Relaxed structures: AuBi on amorphous Al2O3

The learned potential PET-MAD made the oxide and the electrode by melting and quenching. DFT then relaxed the atoms toward forces of 0.1 eV/Å.

A periodic stack of oxide and electrode (Al58Au23Bi23O87), relaxed in r2SCAN:
191
Lattice="10.5 0 0 0 10.5 0 0 0 28.4259" pbc="T T T"
O 9.137 2.42 0.117
O 1.044 6.735 0.288
Al 1.818 3.076 0.386
O 6.663 6.733 0.357
O 9.072 8.358 0.356
O 4.609 10.246 0.442
O 9.277 5.83 0.475
Al 8.691 10.176 0.472
O 3.61 2.588 0.608
Al 4.947 1.385 0.678
O 2.036 9.499 1.025
O 0.408 4.005 1.076
Al 5.352 5.799 1.052
Al 7.676 7.805 1.263
O 1.197 1.538 1.383
O 3.748 6.424 1.382
O 7.209 9.433 1.508
Al 0.205 5.679 1.646
Al 9.462 2.374 1.872
O 8.838 0.677 1.976
O 6.091 1.496 2.018
O 8.112 3.508 2.422
O 6.048 5.053 2.442
Al 2.278 9.559 2.737
Al 7.177 0.166 2.751
O 1.397 6.272 2.859
O 7.648 7.069 2.868
Al 7.948 5.219 3.023
Al 3.082 6.568 2.984
Al 1.249 1.345 3.166
Al 6.703 2.694 3.162
O 9.681 5.575 3.257
O 2.958 0.58 3.38
O 10.465 2.557 3.361
O 0.685 10.095 3.452
O 3.037 8.22 3.653
O 3.628 5.253 3.996
O 6.338 9.518 4.038
O 7.457 1.379 4.131
Al 5.45 5.021 4.124
O 5.362 3.221 4.183
Al 6.883 7.824 4.255
Al 0.408 6.216 4.354
O 7.303 4.798 4.643
O 5.555 6.74 4.73
O 1.658 2.007 5.034
Al 0.308 3.138 4.991
O 0.745 7.78 5.148
Al 0.38 9.557 5.104
Al 2.903 0.809 5.158
O 1.098 4.775 5.257
Al 2.744 8.269 5.49
Al 2.888 4.982 5.618
Al 5.63 10.119 5.596
O 4.551 1.055 5.739
O 7.889 7.908 5.671
Al 8.097 1.404 5.774
O 9.289 2.836 5.837
O 2.036 9.88 5.797
O 9.503 10.372 5.844
Al 5.182 2.744 5.881
O 4.49 8.831 6.05
Al 8 4.104 6.141
O 3.175 6.671 6.215
O 3.992 3.904 6.366
Al 4.939 7.129 6.388
O 7.08 0.038 6.532
O 6.866 2.738 6.458
Al 8.354 9.3 6.696
O 8.6 5.383 7.065
Al 7.814 6.889 7.329
O 6.088 6.748 7.546
O 8.605 8.296 8.049
Bi 0.98 5.68 10.267
Bi 8.166 5.81 10.45
Bi 9.848 9.623 10.502
Bi 4.762 7.305 10.784
Bi 2.999 0.071 11.039
Bi 0.051 2.627 10.996
Au 5.87 4.791 11.609
Au 1.539 8.148 11.565
Au 7.484 8.467 11.571
Au 7.985 3.099 11.726
Bi 5.327 1.8 12.144
Bi 3.236 4.673 12.209
Au 9.939 6.476 12.486
Au 5.034 9.394 12.673
Au 0.745 0.257 12.787
Bi 8.356 0.498 13.007
Au 3.402 7.284 13.43
Au 2.78 2.054 13.455
Bi 7.537 6.376 13.852
Bi 0.261 3.078 14.136
Au 4.982 0.783 14.736
Au 6.869 9.081 14.695
Bi 0.6 6.371 14.965
Au 3.063 4.798 15.096
Bi 1.583 9.399 15.382
Au 9.645 0.995 15.682
Bi 6.008 3.846 15.654
Bi 4.695 7.314 15.962
Au 9.377 8.712 16.119
Au 3.322 2.292 16.288
Au 8.703 5.861 16.352
Au 6.981 1.031 16.532
Au 4.458 10.091 17.169
Au 0.82 2.514 17.404
Au 8.679 3.16 17.413
Bi 7.042 8.804 17.686
Bi 2.742 4.908 17.956
Au 0.443 10.192 17.983
Bi 6.676 5.159 18.305
Bi 2.658 8.181 18.274
Bi 10.158 5.402 18.755
Bi 2.963 1.246 18.899
Bi 6.078 2.115 19.084
Au 8.404 0.528 19.156
Au 10.396 2.991 20.056
Bi 0.222 0.369 20.706
O 2.426 6.061 20.953
O 10.085 7.383 21.022
O 5.199 4.737 21.106
O 6.13 1.735 21.342
Al 1.016 6.696 21.729
O 7.178 6.907 21.707
O 7.864 3.952 21.775
Al 6.692 5.256 21.79
Al 3.805 5.478 21.807
Al 6.973 0.334 22.042
Al 8.746 7.822 22.007
O 7.69 9.25 21.995
Al 9.635 3.935 22.197
Al 6.074 8.182 22.568
Al 6.513 2.893 22.67
O 0.373 5.225 22.652
O 4.482 7.05 22.668
O 5.448 9.919 22.731
O 1.633 7.76 23.055
O 3.149 4.461 23.229
O 7.603 1.47 23.299
O 6.294 4.683 23.516
O 9.339 7.579 23.717
O 5.101 2.248 23.795
O 9.602 3.321 23.808
Al 4.72 0.418 23.952
Al 1.482 4.798 23.977
Al 3.154 7.226 23.967
O 6.671 7.683 24.151
Al 3.381 2.918 24.312
O 3.055 0.907 24.356
Al 8.65 2.131 24.546
Al 6.048 6.052 24.564
Al 0.459 7.623 24.558
O 1.682 3.249 24.799
O 1.723 6.303 24.924
O 3.519 8.776 24.923
O 0.717 9.387 25.131
O 4.451 6.406 25.214
Al 8.232 7.643 25.158
Al 2.345 10.075 25.309
O 5.598 0.415 25.513
O 9.928 1.345 25.512
Al 5.67 2.184 25.736
O 8.277 9.424 25.66
O 7.412 2.469 25.783
O 4.213 3.197 25.897
O 7.296 6.152 25.884
Al 0.504 2.763 26.014
Al 9.866 10.154 26.047
O 9.841 7.37 26.168
Al 4.503 7.87 26.154
Al 6.76 9.959 26.473
O 10.243 4.175 26.607
O 5.905 8.532 26.806
O 2.442 10.259 27.06
O 1.38 2.081 27.399
Al 6.863 5.563 27.439
O 3.405 7.692 27.538
Al 7.576 2.325 27.621
Al 4.169 3.614 27.62
O 7.565 0.462 27.701
O 5.7 2.282 27.684
O 7.673 4.128 27.828
O 10.204 10.32 27.793
O 5.188 5.034 27.898
Al 10.025 7.164 27.892
O 2.63 4.554 27.962
Al 9.459 4.161 28.122
Al 1.26 0.48 28.302
Al 2.665 6.269 28.285
Al 3.335 9.325 28.268

A periodic stack of oxide and electrode (Al58Au23Bi23O87), relaxed in r2SCAN:
191
Lattice="10.5 0 0 0 10.5 0 0 0 28.202" pbc="T T T"
O 10.376 0.922 0.008
O 2.81 1.698 0.283
O 7.587 2.415 0.261
O 7.267 7.483 0.527
Al 2.607 7.887 0.735
O 2.624 9.727 0.679
Al 8.714 1.149 0.826
Al 0.749 9.88 0.947
O 4.54 7.956 0.967
O 5.564 3.588 1.067
Al 7.394 4.092 1.132
O 0.741 3.087 1.227
Al 1.856 4.572 1.281
O 2.687 6.27 1.512
Al 2.856 0.712 1.704
O 0.958 8.194 1.661
O 0.305 5.301 1.972
O 7.092 5.501 2.303
Al 7.617 7.166 2.271
O 1.284 0.395 2.449
O 9.098 0.562 2.39
Al 4.597 3.24 2.503
O 8.42 3.522 2.451
Al 10.153 3.719 2.469
O 3.089 4.147 2.657
Al 0.404 6.893 2.688
Al 4.904 8.158 2.677
O 4.13 1.481 2.764
O 9.19 7.266 3.088
O 6.61 8.414 3.068
Al 3.095 5.854 3.164
Al 10.412 0.891 3.471
O 4.557 6.685 3.617
O 4.059 9.388 3.627
O 0.007 2.651 3.849
O 5.625 3.679 3.887
Al 7.485 4.447 3.873
O 1.65 6.477 3.937
Al 4.602 0.514 4.166
O 9.388 5.021 4.519
O 6.338 0.389 4.63
Al 6.823 9.158 4.736
O 7.17 6.06 4.85
Al 8.874 6.742 4.861
O 10.281 0.072 5.032
O 7.903 3.108 5.109
Al 9.674 3.437 5.233
Al 5.505 6.525 5.196
O 8.291 8.511 5.353
O 3.2 2.849 5.481
Al 4.744 3.705 5.476
Al 3.79 8.922 5.52
O 5.484 8.281 5.598
O 3.807 0.193 5.749
Al 1.494 6.577 5.742
O 10.374 7.339 5.718
Al 7.029 1.717 5.781
Al 9.904 9.035 5.926
O 4.69 5.303 6.028
O 2.635 7.843 6.05
O 1.42 4.965 6.346
O 5.48 2.335 6.398
O 0.103 2.565 6.494
Al 1.81 3.315 6.599
Al 9.891 0.913 6.723
O 8.185 0.997 6.764
Al 3.854 1.616 6.854
O 10.266 9.839 7.42
O 2.613 2.342 7.828
Bi 1.587 0.592 9.485
Bi 4.623 10.049 9.706
Bi 1.023 5.714 9.846
Bi 9.904 8.835 9.8
Au 2.233 8.286 9.885
Bi 6.412 2.166 10.033
Bi 4.494 6.731 10.418
Au 9.352 1.126 10.537
Bi 8.865 4.077 10.862
Au 0.894 2.865 11.092
Au 7.216 10.126 11.063
Au 3.113 4.376 11.318
Au 3.368 1.505 11.45
Au 9.981 6.761 11.917
Au 5.709 8.395 12.443
Au 5.454 3.063 12.496
Au 4.074 6.32 13.218
Bi 0.938 0.312 13.409
Bi 1.603 7.671 13.579
Bi 8.384 8.936 13.598
Bi 10.285 3.755 13.814
Bi 7.628 1.647 13.866
Bi 6.727 5.181 14.001
Bi 4.258 0.069 14.077
Bi 3.021 3.686 14.195
Au 9.362 6.345 14.561
Au 5.532 7.865 15.18
Au 5.353 2.388 15.506
Au 3.124 6.131 15.808
Au 2.091 1.143 15.871
Au 8.399 3.521 15.948
Au 10.073 10.34 16.04
Au 0.705 7.702 16.252
Au 3.273 8.997 16.338
Au 7.439 9.497 16.342
Au 5.492 4.967 16.61
Au 9.945 5.466 17.311
Bi 7.208 1.527 17.701
Bi 0.141 2.398 17.716
Au 2.063 4.4 17.762
Bi 3.756 2.161 17.923
Bi 5.756 7.479 18.031
Bi 8.976 8.004 18.17
Bi 1.586 10.07 18.368
Bi 7.524 4.717 18.512
Bi 2.474 7.045 18.527
Al 3.777 0.565 21.134
O 5.106 1.81 21.061
O 8.251 8.453 21.132
O 8.039 0.928 21.23
O 2.626 9.792 21.254
O 10.484 3.375 21.487
O 5.2 4.452 21.523
O 10.447 0.602 21.575
O 2.745 2.022 21.631
Al 9.418 2.04 21.737
Al 9.071 9.865 21.745
O 5.232 10.018 21.824
Al 6.387 0.918 21.853
Al 4.204 3.116 21.931
Al 1.523 3.173 22.232
Al 7.855 7.183 22.198
Al 1.209 10.031 22.158
O 6.023 7.191 22.262
O 7.793 5.34 22.521
O 0.047 8.761 22.5
O 2.747 4.408 22.575
Al 5.984 5.452 22.589
Al 5.143 8.607 22.836
O 8.851 2.565 23.405
O 6.575 1.436 23.505
O 8.685 10.124 23.499
Al 8.701 4.328 23.704
O 4.443 2.925 23.797
O 8.443 7.474 23.835
O 3.712 8.568 23.94
O 1.584 10.465 23.896
O 1.184 2.745 23.992
Al 3.705 4.503 24.037
Al 9.732 8.709 24.098
O 5.259 5.405 24.268
O 6.086 8.956 24.325
Al 8.202 1.104 24.377
O 10.107 4.937 24.607
Al 2.218 9.048 24.737
Al 0.926 1.263 24.892
Al 5.562 1.99 24.87
O 0.739 8.145 25.047
Al 1.019 4.071 25.133
Al 7.396 8.119 25.106
O 7.781 4.441 25.274
O 2.583 4.941 25.346
Al 4.667 9.431 25.349
O 4.498 0.71 25.465
O 9.803 0.853 25.467
O 7.082 1.123 25.828
Al 6.129 5.08 25.841
O 8.771 8.926 25.836
O 6.987 6.778 26.236
O 3.057 9.469 26.239
O 1.89 1.528 26.316
O 5.566 3.364 26.288
Al 9.265 4.64 26.347
O 0.156 3.539 26.637
Al 0.558 7.615 26.723
O 5.742 8.998 26.807
O 9.807 6.386 26.908
Al 9.51 10.245 26.872
Al 3.371 0.687 26.993
Al 3.078 5.557 26.986
O 4.812 6.015 27.048
Al 6.559 0.058 27.138
O 2.145 7.073 27.331
Al 8.204 6.635 27.535
O 0.166 9.073 27.606
Al 1.218 2.443 27.809
Al 5.62 7.496 27.786
O 5.209 0.934 27.898
Al 5.88 2.557 27.85
O 2.418 4.239 27.878
O 8.071 4.902 27.863
O 8.069 10.34 27.992

A periodic stack of oxide and electrode (Al58Au23Bi23O87), relaxed in r2SCAN:
191
Lattice="10.5 0 0 0 10.5 0 0 0 28.5363" pbc="T T T"
O 9.101 8.86 0.029
O 0.978 0.432 0.271
O 6.764 0.472 0.364
O 6.505 7.857 0.435
O 8.976 2.211 0.461
Al 7.246 6.309 0.714
Al 7.407 9.319 0.662
Al 10.174 7.636 0.786
Al 10.488 1.564 1.058
Al 4.186 6.414 1.339
Al 3.059 1.907 1.47
O 5.774 5.475 1.468
Al 2.676 9.162 1.51
O 8.799 6.817 1.646
Al 7.836 1.319 1.754
O 1.18 8.054 1.777
O 1.365 2.339 2.07
O 4.016 3.24 2.112
O 3.95 8.039 2.247
O 3.107 0.278 2.267
O 6.81 2.592 2.317
O 7.673 9.982 2.334
O 2.901 5.632 2.361
Al 5.732 3.905 2.475
O 9.606 1.174 2.581
Al 1.719 6.792 3.03
Al 8.956 6.385 3.324
Al 3.269 4.141 3.485
O 0.204 5.969 3.478
Al 0.414 1.77 3.557
O 7.944 5.061 3.806
O 4.943 4.637 3.948
Al 7.553 9.333 3.935
Al 3.074 0.651 4.026
Al 4.29 8.166 4.089
O 8.784 7.984 4.156
O 2.394 7.781 4.339
O 6.153 8.293 4.277
O 3.388 2.351 4.445
O 1.336 0.494 4.456
O 10.493 3.101 4.571
O 2.167 4.847 4.731
O 4.068 9.885 4.699
Al 0.378 4.831 4.905
O 7.548 0.117 5.224
Al 7.996 4.767 5.532
O 4.535 6.95 5.506
Al 5.081 5.24 5.577
O 6.082 2.851 5.651
O 9.509 5.841 5.767
Al 9.296 7.637 5.826
Al 4.401 2.553 5.948
Al 6.191 7.588 5.99
O 0.243 8.595 6.045
Al 1.931 7.862 6.065
Al 0.918 10.287 6.101
Al 7.365 1.821 6.182
O 6.662 5.777 6.172
O 8.551 3.194 6.277
Al 10.271 2.702 6.372
Al 4.114 10.041 6.519
O 3.985 4.214 6.566
Al 2.349 4.862 6.569
O 0.825 4.033 6.739
O 7.852 8.215 6.658
O 2.44 9.457 6.702
O 0.022 1.065 6.767
O 4.068 1.186 6.893
O 5.548 9.082 6.914
Al 7.172 9.868 6.879
O 2.041 6.476 7.018
O 7.316 0.88 7.643
Bi 0.788 6.741 9.931
Bi 3.796 6.522 10.104
Bi 1.535 9.943 10.298
Bi 0.481 3.698 10.432
Bi 4.847 3.406 10.54
Bi 8.228 10.202 10.451
Bi 7.807 4.559 10.727
Au 3.839 8.915 11.562
Au 2.182 1.781 11.699
Au 10.028 8.509 11.838
Au 7.33 2.001 11.94
Au 4.779 0.94 12.065
Au 2.735 4.477 12.079
Au 7.73 6.928 12.137
Au 10.063 0.87 12.152
Au 5.27 5.609 12.459
Au 6.522 9.346 12.463
Au 0.397 5.97 12.679
Au 9.429 3.556 12.906
Bi 5.37 3.205 14.387
Bi 4.57 8.361 14.373
Bi 1.353 7.992 14.48
Bi 8.367 0.111 14.721
Bi 0.923 0.959 14.755
Bi 1.239 4.234 14.856
Bi 8.066 7.363 14.953
Au 4.885 5.814 15.293
Bi 8.481 4.048 15.538
Bi 4.136 0.608 15.877
Au 9.966 8.768 16.428
Au 6.903 1.693 16.539
Au 3.577 3.612 16.648
Au 2.524 6.476 16.637
Au 6.151 7.921 16.943
Au 10.148 5.863 17.072
Au 6.158 4.385 17.359
Au 1.467 10.412 17.475
Bi 9.445 1.064 17.969
Au 3.615 8.754 18.071
Bi 5.732 0.061 18.594
Bi 3.007 1.763 18.729
Bi 1.772 4.67 18.821
Bi 7.795 6.286 18.786
Au 8.341 9.104 18.785
Bi 0.935 7.797 18.853
Bi 4.5 6.236 19.025
O 9.488 1.342 20.447
Al 8.915 10.19 21.051
Al 8.565 2.339 21.549
O 0.119 9.588 21.522
O 7.33 3.608 21.667
O 3.013 10.069 21.688
O 7.211 6.211 21.792
O 3.62 6.862 21.786
O 5.16 1.604 21.902
O 7.736 0.775 22.037
O 1.727 1.963 22.008
O 5.628 9.025 21.973
Al 1.43 0.103 22.138
O 10.006 6.351 22.109
O 9.702 3.577 22.224
O 4.034 3.831 22.191
Al 3.817 8.583 22.174
O 8.428 8.736 22.224
Al 3.483 2.021 22.349
Al 5.765 3.266 22.333
Al 8.562 5.174 22.278
Al 6.927 7.805 22.361
Al 10.088 8.092 22.39
Al 6.12 0.2 22.474
Al 3.304 5.424 22.74
Al 0.827 3.313 22.841
O 1.583 4.937 23.105
Al 0.195 6.01 23.899
O 0.578 7.786 23.888
O 3.483 8.417 23.921
O 1.21 10.412 23.866
O 3.454 1.65 24.082
O 5.892 3.139 24.099
O 8.806 5.543 24.076
O 6.495 7.563 24.109
O 5.87 0.226 24.2
O 4.241 5.682 24.305
O 0.832 2.715 24.493
Al 4.739 7.398 24.676
Al 1.928 1.167 24.925
Al 1.778 8.848 24.876
Al 5.028 1.728 24.969
Al 7.609 6.45 25.054
Al 5.274 4.448 25.179
O 0.544 5.476 25.667
O 6.417 5.511 25.84
Al 6.122 9.831 25.751
O 2.57 10.213 25.886
O 4.355 3.204 26.018
Al 0.744 3.586 26.073
O 2.424 7.489 26.13
O 8.797 7.084 26.243
O 5.036 8.398 26.169
O 7.728 9.612 26.258
O 0.321 9.28 26.446
O 5.349 0.767 26.475
O 1.705 1.98 26.595
Al 9.154 8.807 26.732
O 9.663 3.802 26.867
Al 9.594 5.654 27.017
Al 1.852 6.114 27.118
Al 3.115 2.909 27.173
O 2.097 4.345 27.234
Al 3.663 8.125 27.246
Al 1.568 10.223 27.342
O 6.645 2.975 27.684
Al 8.255 3.448 27.934
Al 5.727 1.572 27.977
O 0.329 6.499 28.091
O 8.212 5.234 28.227
O 3.486 6.636 28.253
O 2.897 9.296 28.317
O 3.892 1.932 28.439

A periodic stack of oxide and electrode (Al58Au23Bi23O87), relaxed in r2SCAN:
191
Lattice="10.5 0 0 0 10.5 0 0 0 27.8904" pbc="T T T"
O 9.122 6.002 0.05
O 8.455 0.512 0.284
O 8.264 3.121 0.493
Al 5.11 5.294 0.549
Al 7.86 7.193 0.691
O 5.536 3.528 0.785
O 6.093 6.689 0.814
O 3.384 5.449 1.028
O 3.956 8.659 1.148
O 4.787 0.871 1.158
Al 2.312 7.763 1.296
Al 3.136 10.332 1.332
Al 0.96 2.257 1.43
O 0.866 6.542 1.354
Al 7.108 3.339 1.749
O 7.206 8.7 1.685
O 1.782 3.671 1.944
Al 8.71 0.839 1.953
O 2.361 1.295 2.035
Al 5.507 8.181 1.995
O 1.671 9.309 2.044
O 8.614 6.841 2.353
O 7.183 1.637 2.538
O 10.069 1.911 2.468
Al 2.337 5.269 2.557
O 9.434 9.891 2.639
Al 5.573 0.91 2.753
Al 10.28 6.439 2.772
O 6.917 4.615 2.871
O 2.773 7.008 2.92
Al 8.403 8.528 3.006
Al 2.931 2.652 3.174
O 5.428 9.717 3.171
O 5.392 7.138 3.528
Al 0.619 9.376 3.519
O 3.492 4.332 3.612
O 0.774 5.341 3.716
O 4.512 1.9 3.765
O 10.129 7.873 3.906
Al 6.626 5.876 4.015
Al 0.029 1.789 4.156
O 1.686 2.311 4.415
Al 3.564 7.486 4.422
O 0.197 0.13 4.727
O 7.685 8.588 4.665
Al 6.041 9.325 4.802
O 2.046 8.719 4.901
O 9.192 2.372 5.133
Al 4.069 4.705 5.246
O 8.036 6.031 5.235
O 6.241 0.525 5.354
O 5.715 5.224 5.432
Al 1.219 5.394 5.432
O 2.939 6.08 5.489
Al 9.117 7.485 5.494
O 4.528 8.667 5.509
Al 4.902 1.874 5.577
Al 7.634 1.598 5.916
O 6.441 2.872 6.062
O 3.732 3.23 6.113
O 3.421 0.844 6.158
Al 2.151 2.311 6.168
O 0.217 6.615 6.154
Al 3.174 9.62 6.176
O 1.048 3.909 6.336
Al 7.218 4.577 6.336
Al 1.046 8.139 6.401
Al 10.063 0.14 6.451
O 9.927 8.865 6.493
Al 10.004 3.053 6.687
O 0.623 1.558 6.926
O 8.552 0.698 7.027
O 8.649 3.981 7.153
O 2.183 8.925 7.429
Bi 6.896 6.122 9.01
Bi 5.656 9.282 9.195
Bi 3.906 2.446 9.825
Bi 8.819 8.825 9.78
Bi 1.727 8.676 10.097
Bi 10.259 3.611 10.232
Bi 2.237 5.633 10.338
Au 6.266 1.146 10.51
Au 4.882 4.958 10.597
Au 7.304 3.662 10.657
Au 8.847 6.026 10.985
Au 3.604 10.348 11.257
Au 8.858 1.511 11.365
Bi 5.161 7.633 11.629
Au 0.647 0.202 11.807
Bi 2.091 2.556 12.239
Au 7.444 9.739 12.226
Au 9.944 8.225 12.271
Au 5.368 2.93 12.637
Au 0.565 5.226 12.663
Au 7.522 7.115 13.257
Au 5.203 0.259 13.5
Au 7.762 1.595 13.963
Bi 8.911 4.164 14.318
Bi 3.114 5.286 14.304
Bi 3.348 8.762 14.437
Bi 10.16 0.067 14.649
Bi 0.292 7.247 14.754
Au 5.384 6.793 15.136
Bi 4.638 2.541 15.357
Bi 7.154 9.314 15.393
Au 2.261 0.756 15.562
Au 8.277 6.524 15.903
Au 1.712 3.466 16.06
Au 4.665 10.269 16.572
Au 7.344 2.39 16.721
Au 1.969 6.125 16.838
Bi 6.189 5.001 17.191
Bi 9.711 4.003 17.298
Au 9.018 10.478 17.329
Bi 2.598 8.709 17.86
Bi 0.857 1.241 17.979
Bi 8.118 7.884 18.422
Au 5.342 8.116 18.447
Bi 6.501 0.32 18.58
Bi 3.774 5.891 18.953
O 9.748 6.353 20.343
O 0.352 0.908 20.887
O 3.229 0.677 21.216
Al 10.494 7.604 21.3
O 1.524 8.594 21.349
Al 9.31 5.091 21.44
Al 1.644 10.414 21.402
O 8.112 2.092 21.475
Al 9.8 1.963 21.718
O 10.448 3.709 21.665
O 7.605 4.778 21.721
O 5.229 3.223 21.85
Al 3.828 2.088 21.976
O 9.351 8.575 22.131
Al 6.98 3.172 22.15
O 1.111 6.278 22.231
O 6.565 7.622 22.243
O 2.858 3.586 22.29
Al 1.362 4.464 22.451
Al 2.417 7.529 22.626
O 3.704 6.196 22.725
O 3.873 8.638 22.809
Al 4.398 4.548 22.859
Al 7.834 8.765 22.927
Al 7.494 6.201 23.01
O 9.267 5.878 23.108
O 1.769 0.079 23.227
Al 5.068 7.326 23.21
O 9.776 1.443 23.506
O 5.946 5.456 23.501
Al 3.497 10.196 23.499
O 7.308 10.277 23.492
O 4.316 1.266 23.552
O 6.905 2.526 23.921
Al 8.082 1.163 24.089
Al 0.219 6.356 24.086
O 1.004 4.694 24.155
O 7.802 7.617 24.327
O 1.49 7.705 24.288
Al 0.681 0.825 24.363
Al 5.271 2.287 24.639
O 4.529 3.876 24.569
O 5.194 7.218 25.053
O 3.437 9.598 25.201
O 1.349 2.224 25.288
Al 5.399 5.39 25.302
Al 0.609 3.825 25.604
O 10.065 6.252 25.73
Al 1.856 8.762 25.725
O 8.356 0.923 25.848
Al 6.806 7.705 25.771
O 0.908 10.3 25.802
O 9.4 3.588 26.061
O 7.035 5.686 26.067
O 5.107 1.505 26.26
Al 8.701 5.231 26.405
O 6.084 9.494 26.406
Al 4.51 10.255 26.423
Al 1.751 1.256 26.764
O 4.447 5.09 26.788
O 1.294 4.828 26.947
Al 7.743 10.024 26.92
O 8.032 8.242 27.059
Al 9.015 2.077 27.192
O 1.659 7.775 27.24
O 2.99 0.11 27.437
Al 0.387 6.403 27.411
O 2.996 2.717 27.453
Al 2.896 4.486 27.482
O 0.351 1.832 27.734
Al 4.64 2.196 27.871

A periodic stack of oxide and electrode (Al58Au23Bi23O87), relaxed in r2SCAN:
191
Lattice="10.5 0 0 0 10.5 0 0 0 27.1929" pbc="T T T"
O 7.84 8.811 0.001
Al 10.161 3.744 0.367
O 2.2 6.36 0.486
O 7.194 6.082 0.621
Al 0.548 6.767 0.645
O 1.454 3.627 1
O 4.572 2.085 1.129
O 4.393 4.991 1.15
O 9.366 2.294 1.152
O 6.802 3.593 1.303
O 10.122 5.357 1.275
O 2.74 9.96 1.303
Al 5.186 0.275 1.415
O 6.968 0.598 1.36
Al 10.232 0.753 1.535
Al 7.689 2.143 1.7
Al 7.559 9.396 1.7
Al 3.106 5.956 1.906
O 0.55 8.091 1.877
O 5.777 9.007 1.878
Al 5.142 3.558 1.95
O 1.149 1.435 2.247
O 9.233 10.009 2.343
Al 7.256 6.286 2.381
Al 2.1 8.744 2.408
O 8.072 7.852 2.588
Al 1.628 3.284 2.732
O 3.376 7.576 2.66
Al 2.714 0.752 2.811
Al 9.849 5.125 3.022
O 4.481 0.397 3.106
Al 9.704 8.3 3.147
O 8.129 4.984 3.207
Al 5.027 8.053 3.175
O 2.398 5.056 3.266
O 5.762 6.446 3.302
O 7.728 2.238 3.417
O 2.922 2.399 3.547
O 0.11 3.662 3.607
O 5.611 3.821 3.637
O 10.138 6.611 3.779
O 1.878 9.901 3.754
Al 7.39 3.804 4.334
Al 5.179 5.2 4.727
O 5.131 8.905 4.706
Al 5.155 0.185 4.766
Al 8.219 1.331 4.843
O 9.976 0.981 4.861
O 10.161 8.739 4.852
Al 2.627 5.574 5.077
Al 0.665 10.15 5.114
Al 10.383 2.737 5.156
O 6.78 0.526 5.259
Al 3.05 2.58 5.305
O 4.125 6.563 5.317
O 8.647 3.026 5.506
O 3.742 4.194 5.469
Al 10.333 7.021 5.504
O 6.704 4.949 5.611
O 3.893 1.049 5.787
O 1.427 2.801 5.865
O 1.35 6.324 5.875
Al 4.861 7.942 6.209
O 9.041 6.558 6.517
O 1.445 10.305 6.612
Al 7.448 6.031 6.839
O 6.332 7.375 6.973
Al 3.078 10.492 7.103
O 4.014 9.065 7.181
Bi 6.546 2.366 7.996
Bi 3.793 3.679 8.372
Bi 7.457 9.272 8.42
Au 7.589 4.686 9.077
Bi 10.372 0.655 9.267
Au 2.87 1.292 9.386
Bi 2.584 6.65 9.413
Au 5.474 0.302 9.568
Bi 9.837 6.205 9.559
Au 7.06 7.262 10.323
Au 1.961 9.313 10.257
Au 5.028 5.326 10.386
Au 4.603 8.367 10.515
Au 9.432 8.829 10.533
Au 6.236 2.842 10.913
Au 7.977 0.623 11.193
Bi 1.976 3.968 11.278
Au 0.926 1.358 11.838
Au 3.914 0.274 11.902
Au 7.228 5.161 12.207
Au 10.046 5.209 12.247
Bi 2.028 6.837 12.698
Au 0.563 9.267 12.783
Bi 8.93 2.575 12.978
Bi 4.292 2.863 13.043
Bi 8.65 7.657 13.128
Bi 5.141 7.129 13.364
Bi 6.416 10.087 13.498
Au 1.1 3.239 14.077
Bi 2.693 10.294 14.411
Au 10.46 0.589 14.808
Bi 6.902 4.313 15.176
Au 8.128 1.663 15.6
Bi 2.682 5.318 15.566
Au 3.767 8.086 15.735
Bi 10.328 7.341 15.827
Au 4.402 3.183 16.049
Au 6.168 6.919 16.244
Au 0.191 4.566 16.518
Bi 1.735 2.036 16.698
Bi 6.721 9.735 16.69
Au 4.283 0.697 17.335
Bi 9.93 9.957 17.366
Bi 8.335 5.669 17.565
Bi 6.546 2.419 17.731
Bi 2.635 9.157 17.979
O 2.579 4.116 19.926
O 3.833 8.902 20.329
O 7.22 5.274 20.617
O 6.921 10.407 20.63
Al 8.797 4.6 20.745
O 8.387 2.816 20.844
Al 2.623 5.576 20.815
O 9.506 8.511 20.773
Al 1.765 2.983 20.906
Al 5.34 9.503 20.942
O 0.12 3.822 20.982
O 1.71 7.15 20.978
O 6.379 7.987 20.986
Al 7.909 8.947 21.15
O 0.82 1.434 21.194
Al 6.005 6.26 21.291
Al 7.296 1.51 21.39
O 4.254 5.95 21.372
Al 0.029 7.441 21.642
Al 2.946 8.324 21.719
Al 9.834 2.25 21.771
O 9.684 5.872 21.791
O 5.942 2.131 22.181
O 2.905 2.188 22.216
O 8.769 0.89 22.352
Al 1.815 0.802 22.516
O 2.044 5.02 22.522
O 1.894 9.547 22.451
O 4.771 10.123 22.452
Al 0.283 4.771 22.74
Al 4.481 2.47 22.998
O 7.866 8.911 22.95
O 6.352 6.239 23.115
O 3.469 7.517 23.222
O 10.282 3.132 23.274
Al 3.564 5.667 23.278
O 4.68 4.189 23.437
O 0.271 7.72 23.479
Al 6.835 7.789 23.81
Al 8.577 10.372 23.777
Al 6.28 4.696 24.031
Al 5.358 10.418 24.037
O 1.044 0.584 24.118
O 7.671 3.599 24.09
Al 1.144 9.222 24.095
O 7.014 0.422 24.423
O 10.12 5.304 24.394
O 4.549 1.466 24.529
O 5.493 8.687 24.56
Al 9.486 3.639 24.817
Al 9.711 6.954 24.773
O 9.717 9.5 24.83
Al 7.421 2.038 24.954
O 3.45 5.988 25.048
Al 3.929 7.761 25.033
O 9.136 1.661 25.105
O 7.892 7.197 25.121
O 2.545 9.02 25.422
Al 0.327 1.219 25.648
O 6.001 5.05 25.751
O 0.497 3.092 25.974
O 3.706 3.536 26.235
O 6.452 2.551 26.27
O 2.087 1.241 26.436
Al 4.761 2.005 26.365
O 10.27 7.512 26.422
O 8.794 4.14 26.456
Al 4.322 5.381 26.475
Al 9.449 9.125 26.53
O 4.968 7.246 26.552
Al 2.147 2.982 26.724
Al 6.777 7.369 26.662
Al 2.931 10.225 26.742
O 4.644 0.174 26.807
Al 7.12 4.362 26.945
O 10.349 0.06 27.074
